Relaxed structures from a DFT study of the CsCl-type RuSi(110) / 4 atomic planes of hcp Ru(0001) / CsCl-type RuSi(110) junction

They can include metastable forms and reference structures, such as a clean host or a free molecule. Learned potentials proposed many of the starting structures, and made any amorphous part.

The stack (140 Ru and 80 Si atoms), relaxed in r2SCAN under constraints:
220
Lattice="7.1429 0 0 2.4377 13.3976 0 0 0 41" pbc="T T F"
Si 3.571 0 6.5
Ru 5.956 0.837 6.5
Si 1.198 1.675 6.5
Ru 3.582 2.512 6.5
Si 5.967 3.349 6.5
Ru 1.208 4.187 6.5
Si 3.593 5.024 6.5
Ru 5.977 5.861 6.5
Si 1.219 6.699 6.5
Ru 3.603 7.536 6.5
Si 5.988 8.373 6.5
Ru 8.372 9.211 6.5
Si 3.614 10.048 6.5
Ru 5.999 10.886 6.5
Si 8.383 11.723 6.5
Ru 3.625 12.56 6.5
Si 0 0 8.563
Ru 2.385 0.837 8.563
Si 4.769 1.675 8.563
Ru 7.154 2.512 8.563
Si 2.395 3.349 8.563
Ru 4.78 4.187 8.563
Si 7.164 5.024 8.563
Ru 2.406 5.861 8.563
Si 4.79 6.699 8.563
Ru 7.175 7.536 8.563
Si 2.416 8.373 8.563
Ru 4.801 9.211 8.563
Si 7.185 10.048 8.563
Ru 2.427 10.886 8.563
Si 4.812 11.723 8.563
Ru 7.196 12.56 8.563
Si 3.568 0.004 10.617
Ru 5.957 0.837 10.597
Si 1.198 1.68 10.629
Ru 3.584 2.507 10.608
Si 5.978 3.353 10.638
Ru 1.215 4.185 10.612
Si 3.604 5.024 10.643
Ru 5.981 5.859 10.612
Si 1.22 6.694 10.64
Ru 3.605 7.535 10.613
Si 5.986 8.366 10.631
Ru 8.375 9.214 10.601
Si 3.617 10.043 10.621
Ru 5.999 10.886 10.591
Si 8.384 11.723 10.613
Ru 3.626 12.563 10.591
Ru 2.383 0.819 12.648
Ru 2.436 10.902 12.633
Ru 7.197 12.556 12.623
Si 0.012 0.005 12.667
Si 4.801 1.678 12.672
Ru 7.159 2.503 12.659
Si 2.435 3.339 12.695
Ru 4.786 4.18 12.669
Si 7.195 5.012 12.729
Ru 2.414 5.857 12.679
Si 4.796 6.697 12.734
Ru 7.181 7.54 12.661
Si 2.395 8.377 12.688
Ru 4.81 9.225 12.652
Si 7.16 10.047 12.658
Si 4.801 11.723 12.662
Ru 8.317 9.297 14.64
Ru 5.98 0.775 14.665
Ru 3.643 2.423 14.668
Ru 1.281 4.096 14.675
Ru 6.009 5.844 14.667
Ru 3.569 7.607 14.654
Ru 5.972 10.948 14.666
Ru 3.62 12.552 14.694
Si 3.642 5.015 14.844
Si 1.23 6.71 14.821
Si 3.585 10.067 14.819
Si 8.361 11.734 14.77
Si 6.004 13.393 14.796
Si 1.216 1.644 14.884
Si 6.029 3.318 14.91
Si 5.96 8.396 14.855
Ru 2.202 10.807 16.789
Ru 7.212 12.6 16.771
Ru 2.662 1 16.861
Ru 3.118 3.726 16.948
Ru 4.241 8.988 16.945
Ru 0.144 0.14 16.992
Ru 5.204 1.933 16.966
Ru 0.598 2.821 16.992
Ru 1.082 5.483 16.993
Ru 3.676 6.34 17.035
Ru 6.235 7.23 17.027
Ru 1.688 8.101 16.963
Ru 6.8 9.885 16.963
Ru 4.728 11.684 16.993
Ru 5.686 4.592 17.053
Ru 5.756 0.408 19.048
Ru 1.166 1.281 19.048
Ru 2.649 9.327 19.026
Ru 7.75 11.112 19.004
Ru 3.132 12.022 19.039
Ru 5.684 12.899 19.012
Ru 3.682 2.189 19.067
Ru 6.222 3.052 19.091
Ru 1.623 3.971 19.108
Ru 4.157 4.824 19.108
Ru 6.721 5.743 19.131
Ru 2.121 6.623 19.095
Ru 4.689 7.53 19.091
Ru 7.245 8.431 19.079
Ru 5.203 10.231 19.059
Ru 0.177 0.103 21.145
Ru 4.148 9.023 21.146
Ru 6.715 9.93 21.142
Ru 2.116 10.81 21.106
Ru 4.679 11.729 21.128
Ru 7.214 12.581 21.129
Ru 2.717 0.966 21.17
Ru 5.233 1.874 21.189
Ru 0.643 2.748 21.189
Ru 3.153 3.653 21.224
Ru 5.704 4.53 21.197
Ru 1.087 5.441 21.233
Ru 3.633 6.322 21.177
Ru 6.188 7.226 21.211
Ru 1.592 8.121 21.158
Ru 5.801 0.333 23.245
Ru 6.255 3.015 23.245
Ru 4.109 4.868 23.243
Ru 2.602 9.322 23.21
Ru 5.161 10.212 23.202
Ru 7.754 11.069 23.243
Ru 3.15 11.96 23.183
Ru 1.195 1.222 23.272
Ru 2.036 6.667 23.273
Ru 4.596 7.563 23.293
Ru 7.149 8.451 23.274
Ru 5.719 12.826 23.289
Ru 3.738 2.155 23.376
Ru 6.636 5.745 23.449
Ru 1.625 3.952 23.465
Si 2.809 13.235 25.327
Si 5.185 1.512 25.353
Si 2.835 3.161 25.441
Si 5.256 6.487 25.419
Si 2.879 8.158 25.381
Si 7.61 9.843 25.416
Si 5.198 11.538 25.393
Ru 5.22 4.002 25.543
Si 7.622 4.82 25.467
Ru 2.759 0.732 25.569
Ru 7.565 2.381 25.572
Ru 2.869 5.607 25.571
Ru 7.666 7.257 25.597
Ru 5.271 8.946 25.583
Ru 2.831 10.709 25.57
Ru 7.558 12.457 25.562
Si 6.443 8.179 27.549
Si 4.042 9.858 27.504
Si 8.785 11.542 27.508
Si 6.402 13.216 27.542
Ru 6.383 0.654 27.578
Si 1.598 1.48 27.564
Ru 4.017 2.339 27.589
Si 6.388 3.152 27.57
Ru 1.641 3.999 27.614
Si 4.037 4.832 27.575
Ru 6.402 5.653 27.604
Si 1.678 6.508 27.579
Ru 4.028 7.329 27.585
Ru 1.656 9.015 27.576
Ru 6.424 10.698 27.558
Ru 4.051 12.375 27.568
Ru 2.812 0.653 29.629
Si 5.199 1.479 29.608
Ru 0.439 2.322 29.639
Si 2.829 3.156 29.62
Ru 5.209 3.995 29.646
Si 7.593 4.834 29.625
Ru 2.836 5.671 29.646
Si 5.218 6.514 29.616
Ru 7.602 7.344 29.636
Si 2.849 8.191 29.606
Ru 5.23 9.022 29.624
Si 7.615 9.864 29.597
Ru 2.854 10.698 29.625
Si 5.23 11.534 29.594
Ru 7.619 12.372 29.625
Si 2.857 13.204 29.599
Ru 6.382 0.651 31.674
Si 1.624 1.488 31.674
Ru 4.008 2.325 31.674
Si 6.393 3.163 31.674
Ru 1.634 4 31.674
Si 4.019 4.837 31.674
Ru 6.403 5.675 31.674
Si 1.645 6.512 31.674
Ru 4.03 7.349 31.674
Si 6.414 8.187 31.674
Ru 1.656 9.024 31.674
Si 4.04 9.861 31.674
Ru 6.425 10.699 31.674
Si 8.809 11.536 31.674
Ru 4.051 12.374 31.674
Si 6.435 13.211 31.674
Ru 2.811 0.651 33.737
Si 5.195 1.488 33.737
Ru 0.437 2.325 33.737
Si 2.821 3.163 33.737
Ru 5.206 4 33.737
Si 7.59 4.837 33.737
Ru 2.832 5.675 33.737
Si 5.217 6.512 33.737
Ru 7.601 7.349 33.737
Si 2.843 8.187 33.737
Ru 5.227 9.024 33.737
Si 7.612 9.861 33.737
Ru 2.853 10.699 33.737
Si 5.238 11.536 33.737
Ru 7.622 12.374 33.737
Si 2.864 13.211 33.737

The stack (140 Ru and 80 Si atoms), relaxed in r2SCAN under constraints:
220
Lattice="7.1429 0 0 2.4377 13.3976 0 0 0 41" pbc="T T F"
Si 3.571 0 6.5
Ru 5.956 0.837 6.5
Si 1.198 1.675 6.5
Ru 3.582 2.512 6.5
Si 5.967 3.349 6.5
Ru 1.208 4.187 6.5
Si 3.593 5.024 6.5
Ru 5.977 5.861 6.5
Si 1.219 6.699 6.5
Ru 3.603 7.536 6.5
Si 5.988 8.373 6.5
Ru 8.372 9.211 6.5
Si 3.614 10.048 6.5
Ru 5.999 10.886 6.5
Si 8.383 11.723 6.5
Ru 3.625 12.56 6.5
Si 0 0 8.563
Ru 2.385 0.837 8.563
Si 4.769 1.675 8.563
Ru 7.154 2.512 8.563
Si 2.395 3.349 8.563
Ru 4.78 4.187 8.563
Si 7.164 5.024 8.563
Ru 2.406 5.861 8.563
Si 4.79 6.699 8.563
Ru 7.175 7.536 8.563
Si 2.416 8.373 8.563
Ru 4.801 9.211 8.563
Si 7.185 10.048 8.563
Ru 2.427 10.886 8.563
Si 4.812 11.723 8.563
Ru 7.196 12.56 8.563
Si 3.577 0.005 10.637
Ru 5.958 0.837 10.612
Si 1.202 1.676 10.642
Ru 3.581 2.512 10.611
Si 5.962 3.347 10.639
Ru 1.206 4.189 10.61
Si 3.586 5.021 10.63
Ru 5.978 5.87 10.602
Si 8.361 6.699 10.623
Ru 3.602 7.541 10.592
Si 5.986 8.377 10.615
Ru 8.369 9.213 10.593
Si 3.608 10.053 10.62
Ru 5.994 10.884 10.6
Si 8.38 11.729 10.63
Ru 3.623 12.556 10.608
Ru 2.408 5.882 12.647
Ru 7.179 7.56 12.641
Ru 4.794 9.206 12.633
Ru 2.419 10.867 12.646
Ru 2.384 0.835 12.667
Si 4.782 1.672 12.732
Ru 7.154 2.516 12.675
Si 2.38 3.358 12.724
Ru 4.78 4.198 12.656
Si 7.127 5.036 12.679
Si 4.754 6.704 12.664
Si 2.4 8.379 12.674
Si 7.194 10.056 12.678
Si 4.838 11.727 12.677
Ru 7.194 12.552 12.657
Si 2.467 13.391 12.698
Ru 1.148 4.286 14.647
Ru 5.914 5.958 14.643
Ru 6.004 0.765 14.664
Ru 3.578 2.531 14.658
Ru 3.564 7.594 14.68
Ru 8.37 9.216 14.708
Ru 6.019 10.829 14.67
Ru 3.675 12.477 14.659
Si 1.222 1.663 14.831
Si 5.955 3.371 14.822
Si 8.319 6.734 14.822
Si 5.961 8.391 14.789
Si 3.615 10.045 14.802
Si 3.549 5.058 14.855
Si 8.397 11.702 14.869
Si 6.051 13.368 14.896
Ru 6.963 7.462 16.807
Ru 4.816 9.249 16.788
Ru 2.69 11.035 16.847
Ru 6.486 4.76 16.946
Ru 1.885 5.649 16.934
Ru 0.75 0.369 16.955
Ru 3.325 1.24 17.027
Ru 5.886 2.137 16.996
Ru 1.342 2.995 16.99
Ru 3.897 3.89 17.016
Ru 4.433 6.547 16.985
Ru 2.336 8.337 17.028
Ru 7.328 10.173 17.026
Ru 5.25 11.969 16.987
Ru 7.785 12.857 16.973
Ru 7.446 5.989 19.032
Ru 5.377 7.772 19.033
Ru 3.286 9.554 19.048
Ru 6.382 0.61 19.093
Ru 1.789 1.481 19.078
Ru 4.371 2.399 19.094
Ru 6.931 3.291 19.065
Ru 2.348 4.198 19.063
Ru 4.916 5.093 19.07
Ru 2.843 6.876 19.08
Ru 7.883 8.66 19.08
Ru 5.783 10.441 19.079
Ru 8.341 11.33 19.068
Ru 3.711 12.223 19.078
Ru 6.267 13.099 19.084
Ru 1.32 2.999 21.144
Ru 0.765 0.31 21.177
Ru 3.332 1.206 21.155
Ru 5.912 2.123 21.171
Ru 3.887 3.913 21.157
Ru 6.44 4.784 21.162
Ru 1.821 5.682 21.167
Ru 4.38 6.566 21.162
Ru 6.88 7.455 21.186
Ru 2.287 8.35 21.16
Ru 4.787 9.235 21.203
Ru 7.325 10.131 21.16
Ru 2.707 11.019 21.211
Ru 5.238 11.913 21.168
Ru 7.801 12.804 21.195
Ru 1.805 1.482 23.229
Ru 4.371 2.38 23.218
Ru 2.361 4.148 23.24
Ru 2.84 6.83 23.225
Ru 7.855 8.651 23.207
Ru 5.721 10.463 23.237
Ru 6.238 13.131 23.241
Ru 6.346 0.623 23.277
Ru 6.958 3.243 23.283
Ru 4.909 5.032 23.27
Ru 3.667 12.247 23.288
Ru 7.467 5.96 23.352
Ru 5.369 7.76 23.44
Ru 8.257 11.347 23.366
Ru 3.219 9.541 23.452
Si 1.885 0.271 25.405
Si 6.616 1.974 25.427
Si 4.213 3.677 25.363
Si 1.857 5.349 25.351
Si 6.643 7.011 25.42
Si 1.947 10.317 25.438
Si 6.718 11.989 25.392
Ru 1.882 7.851 25.544
Si 4.295 8.663 25.452
Ru 6.695 9.477 25.543
Ru 4.272 1.08 25.585
Ru 1.833 2.863 25.577
Ru 6.585 4.574 25.583
Ru 4.235 6.231 25.577
Ru 4.343 11.098 25.589
Ru 9.125 12.756 25.602
Si 5.457 0.29 27.534
Si 3.053 1.975 27.503
Si 7.8 3.658 27.532
Ru 0.674 1.133 27.572
Ru 5.441 2.813 27.569
Ru 3.07 4.493 27.581
Si 5.423 5.325 27.559
Ru 7.842 6.179 27.593
Si 3.062 6.991 27.564
Ru 5.473 7.852 27.601
Si 7.856 8.669 27.564
Ru 3.088 9.494 27.605
Si 5.506 10.346 27.574
Ru 7.856 11.162 27.598
Si 3.14 12.014 27.573
Ru 5.484 12.848 27.589
Si 1.866 0.305 29.606
Ru 4.246 1.138 29.63
Si 6.627 1.976 29.599
Ru 1.868 2.814 29.63
Si 4.247 3.647 29.602
Ru 6.638 4.491 29.631
Si 1.88 5.32 29.608
Ru 4.27 6.167 29.637
Si 6.656 6.996 29.618
Ru 1.895 7.836 29.648
Si 4.28 8.671 29.626
Si 1.903 10.347 29.622
Ru 4.286 11.179 29.643
Si 6.676 12.026 29.614
Ru 9.057 12.857 29.634
Ru 6.662 9.508 29.65
Si 5.43 0.303 31.678
Ru 0.672 1.14 31.678
Si 3.057 1.977 31.678
Ru 5.441 2.815 31.678
Si 0.683 3.652 31.678
Ru 3.067 4.489 31.678
Si 5.452 5.327 31.678
Ru 7.836 6.164 31.678
Si 3.078 7.002 31.678
Ru 5.462 7.839 31.678
Si 7.847 8.676 31.678
Ru 3.089 9.514 31.678
Si 5.473 10.351 31.678
Ru 7.858 11.188 31.678
Si 3.099 12.026 31.678
Ru 5.484 12.863 31.678
Si 1.859 0.303 33.741
Ru 4.244 1.14 33.741
Si 6.628 1.977 33.741
Ru 1.87 2.815 33.741
Si 4.254 3.652 33.741
Ru 6.639 4.489 33.741
Si 1.88 5.327 33.741
Ru 4.265 6.164 33.741
Si 6.649 7.002 33.741
Ru 1.891 7.839 33.741
Si 4.275 8.676 33.741
Ru 6.66 9.514 33.741
Si 1.902 10.351 33.741
Ru 4.286 11.188 33.741
Si 6.671 12.026 33.741
Ru 9.055 12.863 33.741

One of the parted halves (100 Ru and 40 Si atoms), relaxed in r2SCAN with the first 32 atoms held:
140
Lattice="7.1429 0 0 2.4377 13.3976 0 0 0 41" pbc="T T F"
Si 3.571 0 6.5
Ru 5.956 0.837 6.5
Si 1.198 1.675 6.5
Ru 3.582 2.512 6.5
Si 5.967 3.349 6.5
Ru 1.208 4.187 6.5
Si 3.593 5.024 6.5
Ru 5.977 5.861 6.5
Si 1.219 6.699 6.5
Ru 3.603 7.536 6.5
Si 5.988 8.373 6.5
Ru 8.372 9.211 6.5
Si 3.614 10.048 6.5
Ru 5.999 10.886 6.5
Si 8.383 11.723 6.5
Ru 3.625 12.56 6.5
Si 0 0 8.563
Ru 2.385 0.837 8.563
Si 4.769 1.675 8.563
Ru 7.154 2.512 8.563
Si 2.395 3.349 8.563
Ru 4.78 4.187 8.563
Si 7.164 5.024 8.563
Ru 2.406 5.861 8.563
Si 4.79 6.699 8.563
Ru 7.175 7.536 8.563
Si 2.416 8.373 8.563
Ru 4.801 9.211 8.563
Si 7.185 10.048 8.563
Ru 2.427 10.886 8.563
Si 4.812 11.723 8.563
Ru 7.196 12.56 8.563
Si 3.566 0.003 10.622
Ru 5.954 0.835 10.6
Si 1.199 1.679 10.633
Ru 3.583 2.508 10.609
Si 5.977 3.353 10.64
Ru 1.212 4.186 10.613
Si 3.599 5.023 10.645
Ru 5.978 5.861 10.613
Si 8.358 6.693 10.64
Ru 3.604 7.538 10.61
Si 5.986 8.367 10.631
Ru 8.374 9.215 10.598
Si 3.617 10.045 10.621
Ru 5.997 10.886 10.59
Si 8.382 11.724 10.614
Ru 3.623 12.561 10.591
Ru 2.378 0.815 12.649
Ru 4.81 9.228 12.649
Ru 2.434 10.899 12.63
Ru 7.191 12.545 12.628
Si 0.017 0.005 12.666
Si 4.804 1.672 12.673
Ru 7.153 2.504 12.66
Si 2.431 3.338 12.702
Ru 4.782 4.182 12.671
Si 7.181 5.018 12.74
Ru 2.41 5.864 12.675
Si 4.777 6.703 12.72
Ru 7.181 7.546 12.657
Si 2.385 8.379 12.673
Si 7.159 10.046 12.659
Si 4.805 11.723 12.665
Ru 8.321 9.301 14.648
Ru 5.988 0.756 14.66
Ru 3.646 2.41 14.657
Ru 1.267 4.112 14.668
Ru 5.971 5.892 14.661
Ru 3.545 7.632 14.65
Ru 5.976 10.931 14.685
Ru 3.631 12.534 14.693
Si 3.624 5.013 14.828
Si 8.352 6.711 14.839
Si 3.587 10.069 14.817
Si 8.37 11.727 14.783
Si 6.014 13.381 14.821
Si 1.228 1.639 14.903
Si 6.026 3.317 14.894
Si 5.954 8.397 14.869
Ru 2.271 10.828 16.792
Ru 7.278 12.618 16.793
Ru 2.742 1.027 16.889
Ru 5.284 1.953 16.949
Ru 3.217 3.734 16.948
Ru 1.794 8.117 16.938
Ru 4.34 9.011 16.914
Ru 0.214 0.158 16.987
Ru 0.686 2.841 17.002
Ru 5.796 4.606 17.039
Ru 1.207 5.485 17.019
Ru 3.806 6.355 16.991
Ru 6.352 7.233 17.025
Ru 6.89 9.9 16.969
Ru 4.784 11.715 17.001
Ru 2.751 9.343 19.029
Ru 7.834 11.123 19.017
Ru 5.754 12.912 19.025
Ru 5.827 0.416 19.055
Ru 1.234 1.295 19.058
Ru 3.767 2.197 19.071
Ru 6.308 3.069 19.092
Ru 1.726 3.979 19.108
Ru 4.267 4.851 19.095
Ru 6.834 5.76 19.117
Ru 2.248 6.655 19.083
Ru 4.797 7.555 19.074
Ru 7.357 8.454 19.078
Ru 5.287 10.244 19.069
Ru 3.2 12.03 19.056
Ru 0.233 0.106 21.179
Ru 2.783 0.991 21.188
Ru 5.311 1.885 21.195
Ru 0.721 2.776 21.208
Ru 3.265 3.67 21.209
Ru 5.811 4.563 21.216
Ru 1.224 5.465 21.211
Ru 3.768 6.355 21.202
Ru 6.315 7.252 21.197
Ru 1.725 8.148 21.183
Ru 4.257 9.034 21.178
Ru 6.812 9.936 21.171
Ru 2.202 10.817 21.165
Ru 4.743 11.723 21.169
Ru 7.284 12.602 21.169
Ru 5.842 0.4 23.223
Ru 1.244 1.292 23.233
Ru 3.787 2.185 23.242
Ru 6.324 3.075 23.247
Ru 6.822 5.769 23.249
Ru 2.231 6.665 23.243
Ru 4.77 7.558 23.239
Ru 7.327 8.46 23.225
Ru 2.719 9.34 23.228
Ru 5.264 10.244 23.211
Ru 7.81 11.119 23.22
Ru 3.199 12.02 23.211
Ru 5.748 12.904 23.221
Ru 1.732 3.977 23.252
Ru 4.271 4.867 23.252

One of the parted halves (40 Ru and 40 Si atoms), relaxed in r2SCAN with the first 32 atoms held:
80
Lattice="7.1429 0 0 2.4377 13.3976 0 0 0 41" pbc="T T F"
Ru 6.382 0.651 31.674
Si 1.624 1.488 31.674
Ru 4.008 2.325 31.674
Si 6.393 3.163 31.674
Ru 1.634 4 31.674
Si 4.019 4.837 31.674
Ru 6.403 5.675 31.674
Si 1.645 6.512 31.674
Ru 4.03 7.349 31.674
Si 6.414 8.187 31.674
Ru 1.656 9.024 31.674
Si 4.04 9.861 31.674
Ru 6.425 10.699 31.674
Si 8.809 11.536 31.674
Ru 4.051 12.374 31.674
Si 6.435 13.211 31.674
Ru 2.811 0.651 33.737
Si 5.195 1.488 33.737
Ru 0.437 2.325 33.737
Si 2.821 3.163 33.737
Ru 5.206 4 33.737
Si 7.59 4.837 33.737
Ru 2.832 5.675 33.737
Si 5.217 6.512 33.737
Ru 7.601 7.349 33.737
Si 2.843 8.187 33.737
Ru 5.227 9.024 33.737
Si 7.612 9.861 33.737
Ru 2.853 10.699 33.737
Si 5.238 11.536 33.737
Ru 7.622 12.374 33.737
Si 2.864 13.211 33.737
Si 5.196 1.486 25.442
Si 2.821 3.163 25.444
Si 7.588 4.839 25.442
Si 5.217 6.51 25.442
Si 2.841 8.189 25.443
Si 7.611 9.861 25.441
Si 5.238 11.534 25.443
Si 2.861 13.213 25.443
Ru 2.809 0.649 25.572
Ru 0.438 2.329 25.572
Ru 5.204 3.997 25.573
Ru 2.832 5.676 25.571
Ru 7.6 7.349 25.573
Ru 5.227 9.024 25.572
Ru 2.852 10.699 25.573
Ru 7.622 12.374 25.573
Si 1.623 1.488 27.502
Si 6.392 3.163 27.503
Si 4.018 4.838 27.502
Si 1.645 6.512 27.503
Si 6.414 8.187 27.502
Si 4.04 9.861 27.502
Si 8.808 11.536 27.502
Si 6.434 13.211 27.502
Ru 6.382 0.652 27.603
Ru 4.007 2.325 27.603
Ru 1.634 4.002 27.603
Ru 6.402 5.674 27.603
Ru 4.029 7.35 27.602
Ru 1.655 9.025 27.603
Ru 6.424 10.699 27.603
Ru 4.05 12.374 27.603
Ru 2.81 0.65 29.63
Si 5.195 1.488 29.613
Ru 0.437 2.325 29.63
Si 2.821 3.163 29.613
Ru 5.206 4 29.63
Si 7.591 4.837 29.613
Ru 2.832 5.675 29.63
Si 5.216 6.512 29.613
Ru 7.601 7.349 29.63
Si 2.843 8.187 29.612
Ru 5.227 9.024 29.63
Si 7.611 9.862 29.613
Ru 2.853 10.699 29.63
Si 5.237 11.536 29.612
Ru 7.622 12.374 29.63
Si 2.864 13.211 29.613
